Relaxed crystal structures

NaFeCr2O8 (C2/m), relaxed in r2SCAN+U:
{"group": "C2/m", "cell": {"a": 8.528, "b": 5.512, "c": 6.827, "beta": 90.18}, "sites": [["Na", "2c", 0, 0, 0.5], ["Fe", "2a", 0, 0, 0], ["Cr", "4i", 0.3609, 0, 0.2291], ["O", "4i", 0.2295, 0, 0.0541], ["O", "4i", 0.2782, 0, 0.4371], ["O", "8j", 0.4713, 0.2499, 0.2093]]}

Na2CrReO6 (P21/c), relaxed in r2SCAN+U:
{"group": "P2_1/n", "cell": {"a": 5.3, "b": 5.332, "c": 7.54, "beta": 90.02}, "sites": [["Na", "4e", 0.9974, 0.5244, 0.2497], ["Cr", "2a", 0, 0, 0], ["Re", "2d", 0, 0, 0.5], ["O", "4e", 0.0554, 0.9907, 0.2553], ["O", "4e", 0.7061, 0.7815, 0.0285], ["O", "4e", 0.7817, 0.2928, 0.0277]]}

AgCrO4 (P4/n), relaxed in r2SCAN+U:
{"group": "P4/n", "origin": 2, "cell": {"a": 6.418, "c": 4.428}, "sites": [["Ag", "2c", 0.25, 0.25, 0.2265], ["Cr", "2a", 0.25, 0.75, 0], ["O", "8g", 0.3424, 0.5613, 0.2141]]}

Na2AgCr2O8 (P-1), relaxed in r2SCAN+U:
{"group": "P-1", "cell": {"a": 5.372, "b": 5.374, "c": 7.145, "alpha": 65.79, "beta": 83.68, "gamma": 70.06}, "sites": [["Ag", "1a", 0, 0, 0], ["Na", "2i", 0.2494, 0.1699, 0.3533], ["Cr", "2i", 0.3782, 0.3959, 0.781], ["O", "2i", 0.7954, 0.2644, 0.3249], ["O", "2i", 0.3132, 0.6313, 0.1719], ["O", "2i", 0.2392, 0.2389, -0.0006], ["O", "2i", 0.3785, 0.2371, 0.6311]]}

Na2AgCr2O8 (P-1), relaxed in HSE06:
{"group": "P-1", "cell": {"a": 5.334, "b": 5.922, "c": 7.183, "alpha": 72.4, "beta": 87.97, "gamma": 68.77}, "sites": [["Ag", "1a", 0, 0, 0], ["Na", "2i", 0.2919, 0.265, 0.3025], ["Cr", "2i", 0.3708, 0.3345, 0.7843], ["O", "2i", 0.8154, 0.3777, 0.324], ["O", "2i", 0.3281, 0.6706, 0.1553], ["O", "2i", 0.2321, 0.2236, 0.9858], ["O", "2i", 0.398, 0.1658, 0.6417]]}

Na2CrTcO6 (P21/c), relaxed in r2SCAN+U:
{"group": "P2_1/n", "cell": {"a": 5.278, "b": 5.307, "c": 7.508, "beta": 90.03}, "sites": [["Na", "4e", 0.9973, 0.5234, 0.2498], ["Cr", "2a", 0, 0, 0], ["Tc", "2d", 0, 0, 0.5], ["O", "4e", 0.0534, 0.992, 0.2537], ["O", "4e", 0.7098, 0.7815, 0.0274], ["O", "4e", 0.7818, 0.2893, 0.0269]]}

Na2AgCr2O8 (C2/m), relaxed in r2SCAN+U:
{"group": "C2/m", "cell": {"a": 10.501, "b": 5.478, "c": 6.293, "beta": 109.55}, "sites": [["Na", "4i", 0.152, 0, 0.5579], ["Ag", "2a", 0, 0, 0], ["Cr", "4i", 0.386, 0, 0.186], ["O", "4i", 0.2855, 0, 0.3338], ["O", "4i", 0.3002, 0, 0.923], ["O", "8j", 0.0168, 0.2482, 0.7512]]}

Na2AgCr2O8 (P21/c), relaxed in r2SCAN+U:
{"group": "P2_1/c", "cell": {"a": 6.204, "b": 9.111, "c": 8.414, "beta": 127.43}, "sites": [["Ag", "2a", 0, 0, 0], ["Na", "4e", 0.2145, 0.6332, 0.211], ["Cr", "4e", 0.3044, 0.2853, 0.3269], ["O", "4e", 0.1719, 0.3871, 0.1327], ["O", "4e", 0.1442, 0.1228, 0.2624], ["O", "4e", 0.2799, 0.3723, 0.4909], ["O", "4e", 0.6256, 0.2644, 0.4351]]}
